Relaxed structures from a DFT study of the gas-phase reaction SiCl(CH3)3 + cyclo[NHSiH2NHSiH2] → Si(CH3)3(NHSiH2NHSiH2Cl); second reactant: a molecular model of a silazane ring of two Si, surface modeled: silicon nitride

They can include metastable forms and fragments. Learned potentials proposed many of the starting structures.

A free molecule (3 C, 1 Cl, 15 H, 2 N and 3 Si atoms, singlet), relaxed in ωB97X-D3(BJ):
24
pbc="F F F"
C 1.52 1.877 0.28
H 1.157 2.126 -0.728
H 2.591 1.623 0.206
H 1.436 2.778 0.91
Si 0.546 0.461 1.011
C 1.186 0.109 2.734
H 1.091 0.995 3.382
H 2.251 -0.176 2.712
H 0.626 -0.717 3.201
C -1.277 0.856 1.082
H -1.443 1.728 1.734
H -1.674 1.096 0.084
H -1.858 0.017 1.497
N 0.734 -0.955 0.007
H 1.684 -1.248 -0.177
Si -0.475 -2.032 -0.54
H -1.431 -2.447 0.521
H 0.241 -3.229 -1.058
N -1.466 -1.322 -1.776
H -2.467 -1.395 -1.66
Si -0.874 -0.406 -3.083
H 0.554 -0.733 -3.276
H -1.67 -0.638 -4.308
Cl -0.983 1.634 -2.757
